Relaxed point defects in Bi2ZnO5 (Pbca)

Each is one defect in a periodic cell, named by the atoms that it adds and removes. Nearby atoms may have rearranged, and its site needn't be the most stable one. Unless it was free, the lattice is the bulk crystal's, which may come from another functional.

One interstitial Pd atom (Bi32O80PdZn16, charge +2), loosely relaxed in r2SCAN:
129
Lattice="-11.0477 0 0 -5.5238 0 10.0738 0 16.0292 0" pbc="T T T"
O -3.717 5.783 0.104
O -10.023 13.86 0.062
O -7.191 15.214 0.122
O -6.522 7.202 0.152
O -1.819 15.058 0.206
O -0.729 6.94 0.294
Pd -10.224 2.181 1.046
Bi -10.789 4.856 1.037
Bi -2.202 0.884 1.208
Bi -11.624 8.992 1.19
Bi -6.106 9.036 1.193
Bi -7.397 0.988 1.265
Bi -4.955 3.945 1.351
Zn -7.932 6.452 1.397
Bi -8.898 11.98 1.359
Bi -3.326 11.951 1.394
Zn -11.333 14.328 1.427
Zn -5.791 14.26 1.374
Zn -2.707 6.445 1.596
O -8.484 2.747 1.828
O -2.9 2.809 1.819
O -10.854 10.8 1.972
O -5.288 10.791 2.01
O -6.601 5.204 2.233
O -7.79 8.201 2.248
O -2.311 8.228 2.188
O -7.242 13.204 2.236
O -11.537 0.063 2.257
O -1.713 13.206 2.292
O -5.903 15.972 2.306
O -12.268 5.464 2.496
O -9.425 5.373 2.625
O -8.707 0.154 2.766
O -11.18 2.757 2.808
O -10.56 8.137 2.806
O -4.992 8.066 2.754
O -10.004 13.236 2.771
O -4.473 13.222 2.76
O -3.202 0.159 2.903
O -5.931 2.602 2.924
O -3.885 5.063 2.918
O -8.11 10.86 3.129
O -2.565 10.837 3.162
Bi -2.153 3.841 3.623
Bi -7.859 4.021 3.557
Zn -8.567 14.398 3.58
Zn -3.068 14.358 3.635
Zn -5.266 6.349 3.671
Bi -11.633 11.983 3.708
Bi -6.135 12 3.696
Bi -10.425 0.985 3.84
Zn -10.823 6.445 3.769
Bi -8.909 9.037 3.849
Bi -4.932 0.969 3.897
Bi -3.388 9.015 3.866
O -3.767 7.133 4.883
O -9.315 7.168 4.896
O -10.022 15.198 4.88
O -4.508 15.174 4.941
O -9.282 2.265 5.025
O -3.76 2.308 4.987
O -6.565 5.751 5.002
O -12.85 13.801 5.002
O -7.341 13.801 4.974
O -10.088 10.22 5.094
O -4.556 10.243 5.077
O -6.567 0.831 5.235
O -12.082 0.886 5.168
O -11.973 5.688 5.157
O -12.736 8.804 5.15
O -7.263 8.856 5.181
Bi -13.163 7.005 6.235
Bi -7.681 7.026 6.229
Bi -11.694 15.036 6.211
Bi -6.189 14.983 6.248
Zn -8.05 1.638 6.419
Zn -13.551 1.674 6.393
Bi -10.5 4.061 6.433
Bi -4.91 4.154 6.36
Zn -5.823 9.702 6.438
Bi -8.906 12.032 6.362
Bi -14.415 12.075 6.384
Zn -11.341 9.644 6.479
O -8.517 5.237 7.043
O -10.849 13.232 6.951
O -5.365 13.182 6.955
O -14.052 5.282 7.095
O -6.592 2.855 7.232
O -5.996 7.917 7.244
O -12.115 2.79 7.292
O -11.478 7.845 7.282
O -12.779 10.814 7.279
O -7.259 10.804 7.304
O -13.347 15.947 7.264
O -7.782 15.941 7.34
O -14.885 2.789 7.701
O -9.31 2.771 7.794
O -14.245 8.013 7.751
O -10.015 10.809 7.807
O -4.487 10.838 7.814
O -10.568 15.893 7.793
O -8.706 7.865 7.881
O -5.06 15.845 7.871
O -8.069 13.24 8.048
O -5.687 5.25 8.139
O -13.611 13.267 8.097
O -11.231 5.146 8.239
Zn -5.362 1.651 8.325
Zn -10.732 1.625 8.617
Bi -13.252 3.957 8.737
Bi -7.729 4.057 8.668
Zn -8.579 9.679 8.656
Zn -14.063 9.751 8.662
Bi -6.136 12.042 8.712
Bi -11.648 12.075 8.692
Bi -4.814 7.109 8.751
Bi -10.4 6.998 8.903
Bi -8.932 14.976 8.857
Bi -14.392 15.067 8.894
O -9.338 0.784 9.925
O -14.593 1.067 9.889
O -15.53 8.897 9.879
O -9.987 8.859 9.924
O -6.366 1.948 10.029
O -14.64 5.912 9.998
O -7.251 10.178 10
O -10.097 13.709 10.043
O -11.863 2.259 10.058
O -12.8 10.271 10.054

One interstitial Pd atom (Bi32O80PdZn16, charge +4), loosely relaxed in r2SCAN:
129
Lattice="-11.0477 0 0 -5.5238 0 10.0738 0 16.0292 0" pbc="T T T"
Pd -5.524 0.004 0.001
O -9.219 5.752 -0.001
O -3.747 5.769 0.04
O -1.833 10.284 0.004
O -6.558 7.169 0.125
O -10.05 13.776 0.055
O -4.607 14.266 0.137
O -1.544 15.298 0.139
O -1.011 7.16 0.157
O -7.332 15.192 0.151
Bi -7.963 1.005 1.232
Bi -11.684 9.017 1.193
Bi -6.167 8.996 1.189
Bi -2.006 1.059 1.3
Bi -4.917 4.013 1.327
Bi -10.488 4.057 1.334
Zn -7.993 6.379 1.396
Zn -2.481 6.374 1.399
Bi -3.364 11.903 1.397
Bi -8.879 11.974 1.38
Zn -11.301 14.344 1.459
O -8.476 2.912 1.814
O -10.857 10.835 1.92
Zn -5.742 14.21 1.92
O -5.958 0.161 1.985
O -2.999 2.786 1.998
O -5.359 10.79 1.987
O -6.552 5.237 2.241
O -7.845 8.149 2.227
O -2.299 8.134 2.23
O -1.739 13.207 2.241
O -12.099 5.256 2.293
O -11.528 0.035 2.387
O -7.285 13.187 2.385
O -3.272 0.086 2.695
O -9.342 5.236 2.771
O -3.821 5.2 2.751
O -5.072 8.122 2.793
O -10.612 8.175 2.823
O -10.031 13.234 2.797
O -8.763 0.119 2.917
O -4.46 13.115 2.911
O -11.333 2.7 2.99
O -5.749 2.792 3.039
O -2.566 10.775 3.031
O -8.125 10.795 3.106
Zn -10.788 6.395 3.615
Zn -5.24 6.359 3.622
Zn -3 14.367 3.585
Bi -7.674 4.042 3.666
Bi -2.175 4.001 3.695
Bi -11.658 11.951 3.663
Zn -8.63 14.325 3.719
Bi -4.836 1.074 3.807
Bi -3.402 8.977 3.83
Bi -6.173 11.795 3.773
Bi -8.93 8.995 3.856
Bi -10.47 1.001 3.954
O -4.471 15.217 4.783
O -9.311 7.15 4.892
O -3.756 7.122 4.872
O -9.26 2.288 5.026
O -12.001 5.806 5.045
O -6.519 5.77 4.975
O -4.575 10.228 5.03
O -7.313 13.746 5.046
O -12.857 13.769 5.006
O -10.016 15.208 5.022
O -6.558 0.826 5.052
O -3.717 2.27 5.067
O -10.056 10.264 5.101
O -12.82 8.914 5.203
O -7.263 8.884 5.183
O -12.102 0.82 5.293
Bi -6.104 15.031 6.12
Bi -7.645 7.041 6.22
Bi -13.172 7.059 6.244
Bi -10.402 4.24 6.302
Bi -11.737 14.962 6.268
Zn -7.944 1.708 6.355
Bi -4.918 4.085 6.413
Bi -14.401 12.034 6.377
Bi -8.902 11.992 6.409
Zn -13.574 1.672 6.488
Zn -5.786 9.639 6.461
Zn -11.336 9.68 6.455
O -8.451 5.24 6.969
O -14.009 5.26 7.044
O -10.827 13.243 7.036
O -5.244 13.33 7.08
O -12.115 2.922 7.164
O -7.811 15.914 7.156
O -6.545 2.8 7.277
O -11.503 7.915 7.281
O -5.962 7.859 7.252
O -12.755 10.836 7.325
O -7.234 10.797 7.306
O -13.302 15.951 7.379
O -9.29 2.847 7.688
O -5.048 15.996 7.69
O -14.836 2.828 7.833
O -14.275 7.9 7.845
O -8.73 7.886 7.849
O -10.024 10.799 7.835
O -4.476 10.779 7.78
O -11.216 5.247 8.088
O -13.575 13.251 8.073
O -10.615 15.877 8.09
Zn -10.834 1.83 8.16
O -5.717 5.199 8.157
O -8.098 13.122 8.261
Zn -5.273 1.689 8.614
Bi -13.212 4.133 8.678
Bi -7.695 4.059 8.694
Zn -14.093 9.661 8.675
Zn -8.582 9.656 8.68
Bi -11.66 12.024 8.748
Bi -6.086 11.978 8.741
Bi -14.566 14.976 8.776
Bi -8.609 15.03 8.843
Bi -10.408 7.04 8.886
Bi -4.891 7.017 8.883
O -15.029 0.739 9.936
O -9.24 0.843 9.924
O -11.967 1.77 9.938
O -15.565 8.876 9.917
O -10.017 8.867 9.95
O -6.523 2.258 10.018
O -12.829 10.266 10.035

One interstitial Pd atom (Bi32O80PdZn16), loosely relaxed in r2SCAN:
129
Lattice="-11.0477 0 0 -5.5238 0 10.0738 0 16.0292 0" pbc="T T T"
O -4.564 13.691 0.006
O -3.681 5.79 0.085
O -10.069 13.741 0.103
O -6.516 7.181 0.165
O -1.828 15.04 0.19
O -7.199 15.212 0.159
O -0.745 6.957 0.295
Pd -10.226 2.201 1.062
Bi -10.786 4.846 1.059
Bi -2.187 0.885 1.211
Bi -11.633 8.986 1.198
Bi -6.114 9.026 1.195
Bi -7.391 0.996 1.264
Bi -4.957 3.943 1.366
Zn -7.938 6.437 1.417
Bi -3.354 11.949 1.385
Bi -8.93 11.979 1.366
Zn -11.365 14.307 1.438
Zn -5.812 14.274 1.385
Zn -2.709 6.433 1.607
O -2.927 2.826 1.836
O -8.489 2.779 1.855
O -10.866 10.784 1.987
O -5.303 10.778 2.014
O -11.496 0.078 2.207
O -2.315 8.214 2.206
O -7.263 13.197 2.249
O -6.603 5.217 2.26
O -7.795 8.191 2.255
O -1.74 13.185 2.298
O -5.847 16.011 2.29
O -12.267 5.468 2.509
O -9.429 5.374 2.639
O -8.687 0.167 2.793
O -11.218 2.795 2.8
O -10.56 8.13 2.813
O -5.001 8.058 2.758
O -10.023 13.21 2.809
O -4.493 13.212 2.761
O -3.163 0.171 2.938
O -3.879 5.087 2.913
O -5.917 2.656 2.957
O -8.11 10.843 3.151
O -2.586 10.821 3.16
Bi -2.145 3.83 3.627
Bi -7.846 4.003 3.579
Zn -8.593 14.403 3.592
Zn -3.094 14.359 3.639
Zn -5.27 6.337 3.674
Bi -11.666 11.976 3.734
Bi -6.154 12 3.708
Zn -10.817 6.437 3.775
Bi -10.412 0.997 3.852
Bi -4.917 0.973 3.908
Bi -8.909 9.027 3.86
Bi -3.399 9.007 3.874
O -3.771 7.127 4.893
O -9.304 7.15 4.903
O -10.028 15.182 4.898
O -4.523 15.156 4.943
O -3.759 2.312 5.029
O -6.539 5.753 5.032
O -12.851 13.767 4.971
O -7.341 13.785 4.96
O -9.266 2.309 5.055
O -10.099 10.199 5.095
O -4.583 10.218 5.073
O -12.068 0.903 5.167
O -6.572 0.851 5.218
O -11.957 5.695 5.17
O -12.743 8.799 5.157
O -7.26 8.842 5.189
Bi -13.161 7 6.238
Bi -7.671 7.018 6.239
Bi -11.704 15.019 6.209
Bi -6.21 14.986 6.251
Zn -13.531 1.639 6.402
Zn -8.035 1.641 6.423
Bi -10.481 4.05 6.436
Bi -4.885 4.146 6.36
Bi -8.909 12.027 6.363
Bi -14.412 12.068 6.392
Zn -11.336 9.634 6.488
Zn -5.825 9.699 6.457
O -10.842 13.197 6.958
O -5.35 13.169 6.97
O -8.502 5.235 7.059
O -14.037 5.281 7.1
O -6.573 2.862 7.238
O -13.359 15.902 7.227
O -12.099 2.788 7.299
O -11.479 7.837 7.293
O -5.996 7.914 7.265
O -12.773 10.778 7.287
O -7.26 10.789 7.308
O -7.85 15.923 7.306
O -14.86 2.792 7.706
O -9.297 2.777 7.812
O -14.245 8 7.762
O -10.007 10.786 7.801
O -4.487 10.82 7.818
O -10.613 15.86 7.847
O -8.712 7.863 7.876
O -5.125 15.843 7.865
O -8.07 13.222 8.04
O -5.672 5.248 8.15
O -13.584 13.202 8.092
O -11.224 5.145 8.248
Zn -5.323 1.651 8.333
Zn -10.721 1.613 8.627
Bi -7.707 4.048 8.687
Zn -14.066 9.743 8.663
Zn -8.573 9.673 8.653
Bi -11.653 12.059 8.695
Bi -6.137 12.051 8.713
Bi -13.229 3.941 8.759
Bi -4.812 7.101 8.771
Bi -10.395 6.99 8.912
Bi -14.424 15.024 8.91
Bi -8.95 14.969 8.862
O -9.327 0.794 9.934
O -14.601 1.118 9.916
O -15.529 8.893 9.891
O -9.99 8.853 9.927
O -6.365 1.982 10.012
O -11.857 2.294 10.045
O -14.636 5.906 10.012
O -7.269 10.16 10.015
O -12.812 10.247 10.061

One interstitial Pd atom (Bi32O80PdZn16, charge +1, atomic moments summing to 0.9 μB), loosely relaxed in r2SCAN:
129
Lattice="-11.0477 0 0 -5.5238 0 10.0738 0 16.0292 0" pbc="T T T"
O -3.699 5.792 0.095
O -10.042 13.814 0.074
O -7.194 15.21 0.13
O -6.518 7.198 0.153
O -1.821 15.054 0.19
O -0.738 6.953 0.289
Pd -10.222 2.192 1.049
Bi -10.79 4.856 1.044
Bi -2.193 0.889 1.205
Bi -11.627 8.993 1.191
Bi -6.11 9.037 1.193
Bi -7.392 0.993 1.262
Bi -4.957 3.943 1.353
Zn -7.933 6.448 1.4
Bi -8.912 11.981 1.362
Bi -3.339 11.952 1.39
Zn -11.35 14.322 1.424
Zn -5.8 14.265 1.378
Zn -2.721 6.439 1.616
O -8.487 2.767 1.836
O -2.912 2.824 1.824
O -10.86 10.797 1.973
O -5.293 10.786 2.009
O -11.515 0.075 2.229
O -6.603 5.212 2.24
O -7.792 8.198 2.248
O -2.311 8.223 2.193
O -7.253 13.201 2.238
O -1.726 13.199 2.291
O -5.876 15.988 2.296
O -12.268 5.47 2.5
O -9.426 5.38 2.626
O -8.695 0.164 2.776
O -11.197 2.781 2.802
O -10.561 8.137 2.807
O -4.995 8.062 2.75
O -10.015 13.23 2.781
O -4.483 13.219 2.76
O -3.183 0.169 2.917
O -5.925 2.631 2.934
O -3.883 5.075 2.912
O -8.111 10.855 3.134
O -2.571 10.833 3.159
Bi -2.147 3.837 3.623
Bi -7.857 4.013 3.56
Zn -8.578 14.403 3.583
Zn -3.079 14.363 3.635
Zn -5.269 6.344 3.667
Bi -11.646 11.984 3.714
Bi -6.144 12.001 3.697
Bi -10.416 0.993 3.843
Zn -10.819 6.444 3.769
Bi -8.91 9.038 3.847
Bi -4.925 0.972 3.899
Bi -3.392 9.015 3.864
O -3.766 7.131 4.881
O -9.309 7.164 4.895
O -10.021 15.192 4.889
O -4.512 15.169 4.942
O -9.273 2.293 5.039
O -3.762 2.318 5.002
O -6.551 5.753 5.012
O -12.848 13.785 4.983
O -7.34 13.792 4.962
O -10.093 10.212 5.092
O -4.569 10.234 5.068
O -6.569 0.843 5.224
O -12.076 0.898 5.162
O -11.962 5.693 5.162
O -12.741 8.803 5.153
O -7.261 8.851 5.179
Bi -13.161 7.002 6.236
Bi -7.674 7.024 6.231
Bi -11.697 15.031 6.205
Bi -6.197 14.985 6.245
Zn -8.044 1.64 6.418
Zn -13.542 1.665 6.389
Bi -10.49 4.059 6.431
Bi -4.899 4.152 6.358
Zn -5.823 9.702 6.439
Bi -8.907 12.035 6.359
Bi -14.413 12.074 6.383
Zn -11.339 9.643 6.482
O -8.509 5.239 7.047
O -10.845 13.217 6.954
O -5.356 13.174 6.956
O -14.046 5.281 7.091
O -6.58 2.856 7.235
O -5.994 7.918 7.248
O -13.355 15.931 7.24
O -12.106 2.793 7.29
O -11.477 7.844 7.284
O -12.776 10.8 7.282
O -7.257 10.798 7.299
O -7.81 15.934 7.324
O -14.872 2.793 7.701
O -9.304 2.778 7.8
O -14.245 8.009 7.752
O -10.011 10.803 7.801
O -4.486 10.83 7.809
O -10.587 15.881 7.815
O -8.709 7.87 7.873
O -5.085 15.842 7.869
O -8.068 13.231 8.041
O -5.681 5.253 8.139
O -13.601 13.239 8.091
O -11.227 5.149 8.24
Zn -5.342 1.651 8.327
Zn -10.726 1.623 8.619
Zn -8.576 9.682 8.649
Bi -13.24 3.952 8.743
Bi -7.719 4.055 8.672
Zn -14.064 9.75 8.659
Bi -6.134 12.048 8.704
Bi -11.649 12.072 8.691
Bi -4.812 7.106 8.756
Bi -10.395 6.996 8.901
Bi -8.94 14.976 8.858
Bi -14.404 15.051 8.895
O -9.333 0.793 9.928
O -14.595 1.086 9.897
O -15.529 8.897 9.88
O -9.989 8.861 9.92
O -6.36 1.972 10.018
O -11.861 2.281 10.047
O -14.637 5.91 9.999
O -7.26 10.17 10.002
O -12.808 10.262 10.056
O -10.092 13.698 10.058

One interstitial Pd atom (Bi32O80PdZn16, charge +3, atomic moments summing to 0.9 μB), loosely relaxed in r2SCAN:
129
Lattice="-11.0477 0 0 -5.5238 0 10.0738 0 16.0292 0" pbc="T T T"
Pd -5.526 0.004 0.001
O -3.741 5.775 0.034
O -1.841 10.277 0.016
O -6.561 7.171 0.122
O -10.039 13.778 0.064
O -1.561 15.279 0.132
O -1.011 7.158 0.158
O -4.615 14.232 0.15
O -7.336 15.179 0.168
Bi -7.942 1.026 1.245
Bi -11.683 9.015 1.191
Bi -6.167 8.996 1.186
Bi -2.021 1.049 1.287
Bi -4.928 4.008 1.34
Bi -10.491 4.053 1.329
Zn -8 6.383 1.392
Zn -2.487 6.374 1.401
Bi -3.368 11.912 1.4
Bi -8.879 11.983 1.378
Zn -11.305 14.344 1.456
O -8.477 2.938 1.81
O -10.857 10.833 1.92
Zn -5.747 14.221 1.909
O -5.945 0.183 2.011
O -3.009 2.785 1.994
O -5.362 10.79 1.991
O -6.561 5.257 2.245
O -2.298 8.132 2.237
O -7.845 8.15 2.228
O -1.741 13.206 2.247
O -12.108 5.257 2.29
O -11.517 0.048 2.356
O -7.281 13.187 2.389
O -3.264 0.087 2.699
O -3.824 5.207 2.751
O -9.355 5.252 2.756
O -5.073 8.127 2.794
O -10.611 8.172 2.82
O -10.029 13.232 2.8
O -8.761 0.131 2.927
O -4.469 13.121 2.913
O -11.33 2.724 2.987
O -2.568 10.773 3.032
O -5.762 2.833 3.055
O -8.125 10.794 3.106
Zn -10.795 6.393 3.611
Zn -5.244 6.362 3.618
Zn -3.009 14.38 3.601
Bi -7.683 4.048 3.663
Bi -2.177 3.989 3.685
Bi -11.655 11.96 3.671
Zn -8.633 14.336 3.728
Bi -4.848 1.081 3.808
Bi -3.402 8.973 3.837
Bi -6.178 11.808 3.784
Bi -10.476 1.013 3.938
Bi -8.93 8.992 3.858
O -4.459 15.217 4.817
O -9.309 7.146 4.889
O -3.758 7.12 4.874
O -9.272 2.29 5.035
O -12.002 5.806 5.043
O -6.511 5.779 4.982
O -4.573 10.227 5.032
O -7.302 13.743 5.039
O -12.852 13.756 4.999
O -10.017 15.215 5.005
O -6.558 0.819 5.07
O -3.724 2.282 5.075
O -10.064 10.255 5.094
O -12.817 8.916 5.201
O -7.265 8.888 5.186
O -12.116 0.82 5.259
Bi -6.099 15.02 6.138
Bi -7.645 7.042 6.218
Bi -13.172 7.062 6.237
Zn -7.943 1.697 6.348
Bi -10.395 4.227 6.291
Bi -11.727 14.956 6.267
Bi -4.921 4.076 6.404
Bi -14.398 12.045 6.388
Bi -8.892 11.987 6.412
Zn -13.566 1.662 6.473
Zn -5.78 9.642 6.465
Zn -11.333 9.678 6.459
O -8.45 5.24 6.969
O -14.007 5.263 7.042
O -10.815 13.203 7.019
O -5.245 13.307 7.083
O -7.813 15.902 7.147
O -12.105 2.916 7.162
O -6.546 2.801 7.274
O -11.502 7.911 7.28
O -5.963 7.862 7.254
O -12.751 10.83 7.325
O -7.221 10.782 7.32
O -13.311 15.953 7.376
O -9.294 2.846 7.686
O -5.058 15.984 7.72
O -14.834 2.829 7.829
O -14.276 7.903 7.837
O -8.73 7.884 7.847
O -10.014 10.779 7.831
O -4.467 10.778 7.784
O -11.212 5.247 8.082
O -13.565 13.252 8.078
O -10.629 15.851 8.065
Zn -10.828 1.814 8.167
O -5.718 5.201 8.156
O -8.097 13.097 8.266
Zn -5.268 1.688 8.618
Bi -13.207 4.125 8.674
Bi -7.696 4.05 8.697
Zn -14.088 9.661 8.672
Zn -8.575 9.651 8.682
Bi -11.646 12.03 8.736
Bi -6.084 11.983 8.743
Bi -14.551 14.987 8.789
Bi -8.63 15.009 8.83
Bi -10.408 7.04 8.888
Bi -4.891 7.02 8.883
O -15.012 0.756 9.943
O -9.238 0.854 9.907
O -11.958 1.804 9.925
O -15.564 8.878 9.916
O -6.535 2.256 10.009
O -10.015 8.865 9.953
O -12.834 10.26 10.04
O -14.734 5.758 10.059
